Relaxed structures: La3Pd

The outermost plane of La on both faces of a (100) film of La3Pd was replaced by Y, Ce or Sm. The film has 16 atoms in its cell. They relaxed, at the in-plane lattice that an earlier step gave it.

A (100) film of La3Pd, about 7 Å thick, relaxed in PBEsol (our DFT code):
16
Lattice="10.1812 0 0 0 6.5533 0 0 0 19.869" pbc="T T F"
La 7.636 4.329 6.741
Pd 2.545 6.308 7.484
La 5.447 1.009 7.581
La 9.824 1.009 7.581
La 0.681 4.391 8.774
La 4.409 4.391 8.774
Pd 7.636 2.538 8.858
La 7.636 5.536 9.915
La 2.545 1.017 9.954
Pd 2.545 4.015 11.011
La 5.772 2.163 11.095
La 9.5 2.163 11.095
La 0.357 5.545 12.288
La 4.734 5.545 12.288
Pd 7.636 0.245 12.385
La 2.545 2.225 13.128

A (100) film of La3Pd, about 7 Å thick, relaxed in r2SCAN (our DFT code):
16
Lattice="10.1812 0 0 0 6.5533 0 0 0 19.869" pbc="T T F"
La 7.636 4.331 6.624
Pd 2.545 6.305 7.434
La 5.412 1.03 7.479
La 9.859 1.03 7.479
Pd 7.636 2.562 8.779
La 0.689 4.406 8.788
La 4.402 4.406 8.788
La 7.636 5.549 9.868
La 2.545 1.004 10.001
La 5.78 2.147 11.081
La 9.492 2.147 11.081
Pd 2.545 3.992 11.09
Pd 7.636 0.248 12.435
La 0.322 5.524 12.39
La 4.769 5.524 12.39
La 2.545 2.222 13.245

A (100) film of La3Pd, about 7 Å thick, relaxed in vdW-DF-cx (SIESTA):
16
Lattice="10.1812 0 0 0 6.5533 0 0 0 19.869" pbc="T T F"
La 7.636 4.37 6.718
Pd 2.545 6.282 7.382
La 5.515 1.021 7.577
La 9.757 1.021 7.577
La 0.672 4.363 8.721
La 4.418 4.363 8.721
Pd 7.636 2.585 8.911
La 2.545 0.982 9.891
La 7.636 5.572 9.978
Pd 2.545 3.968 10.958
La 5.763 2.191 11.148
La 9.509 2.191 11.148
La 0.425 5.533 12.292
La 4.666 5.533 12.292
Pd 7.636 0.271 12.487
La 2.545 2.183 13.151

A (100) film of La3Pd, about 7 Å thick, with Y for the outermost La, relaxed in PBEsol (our DFT code):
16
Lattice="10.1812 0 0 0 6.5533 0 0 0 19.3856" pbc="T T F"
Y 7.636 4.351 6.624
Pd 2.545 6.302 7.226
La 5.496 1.01 7.331
La 9.776 1.01 7.331
La 0.667 4.409 8.534
La 4.423 4.409 8.534
Pd 7.636 2.525 8.634
La 2.545 1.021 9.678
La 7.636 5.532 9.708
Pd 2.545 4.028 10.752
La 5.758 2.145 10.852
La 9.514 2.145 10.852
La 0.405 5.543 12.055
La 4.685 5.543 12.055
Pd 7.636 0.251 12.159
Y 2.545 2.202 12.762

A (100) film of La3Pd, about 7 Å thick, with Y for the outermost La, relaxed in r2SCAN (our DFT code):
16
Lattice="10.1812 0 0 0 6.5533 0 0 0 19.3856" pbc="T T F"
Y 7.636 4.37 6.529
La 5.473 1.035 7.224
La 9.799 1.035 7.224
Pd 2.545 6.307 7.175
La 0.672 4.429 8.544
La 4.419 4.429 8.544
Pd 7.636 2.545 8.563
La 2.545 1.011 9.716
La 7.636 5.543 9.669
La 5.763 2.124 10.842
La 9.509 2.124 10.842
Pd 2.545 4.008 10.822
Pd 7.636 0.246 12.211
La 0.382 5.519 12.162
La 4.708 5.519 12.162
Y 2.545 2.184 12.856

A (100) film of La3Pd, about 7 Å thick, with Y for the outermost La, relaxed in vdW-DF-cx (SIESTA):
16
Lattice="10.1812 0 0 0 6.5533 0 0 0 19.3856" pbc="T T F"
Y 7.636 4.379 6.621
Pd 2.545 6.282 7.144
La 5.527 1.023 7.326
La 9.745 1.023 7.326
La 0.66 4.374 8.49
La 4.431 4.374 8.49
Pd 7.636 2.568 8.664
La 2.545 0.989 9.638
La 7.636 5.564 9.747
Pd 2.545 3.985 10.722
La 5.751 2.179 10.896
La 9.521 2.179 10.896
La 0.436 5.53 12.06
La 4.655 5.53 12.06
Pd 7.636 0.272 12.242
Y 2.545 2.174 12.765

A (100) film of La3Pd, about 7 Å thick, with Ce for the outermost La, spin-polarized, relaxed in PBEsol (our DFT code):
16
Lattice="10.1812 0 0 0 6.5533 0 0 0 19.3856" pbc="T T F"
Ce 7.636 4.398 6.627
Pd 2.545 6.3 7.223
La 5.497 1.004 7.33
La 9.775 1.004 7.33
La 0.668 4.391 8.51
La 4.422 4.391 8.51
Pd 7.636 2.548 8.656
La 2.545 1.002 9.685
La 7.636 5.551 9.701
Pd 2.545 4.005 10.729
La 5.759 2.163 10.875
La 9.513 2.163 10.875
La 0.407 5.549 12.055
La 4.684 5.549 12.055
Pd 7.636 0.253 12.163
Ce 2.545 2.155 12.759

A (100) film of La3Pd, about 7 Å thick, with Sm for the outermost La, spin-polarized, relaxed in PBEsol (our DFT code):
16
Lattice="10.1812 0 0 0 6.5533 0 0 0 19.3856" pbc="T T F"
Sm 7.636 4.294 6.331
Pd 2.545 6.327 7.293
La 5.411 1 7.359
La 9.861 1 7.359
Pd 7.636 2.488 8.566
La 0.708 4.351 8.557
La 4.383 4.351 8.557
La 7.636 5.513 9.604
La 2.545 1.04 9.782
La 5.799 2.202 10.828
La 9.473 2.202 10.828
Pd 2.545 4.065 10.819
La 0.32 5.553 12.027
La 4.77 5.553 12.027
Pd 7.636 0.227 12.093
Sm 2.545 2.26 13.054
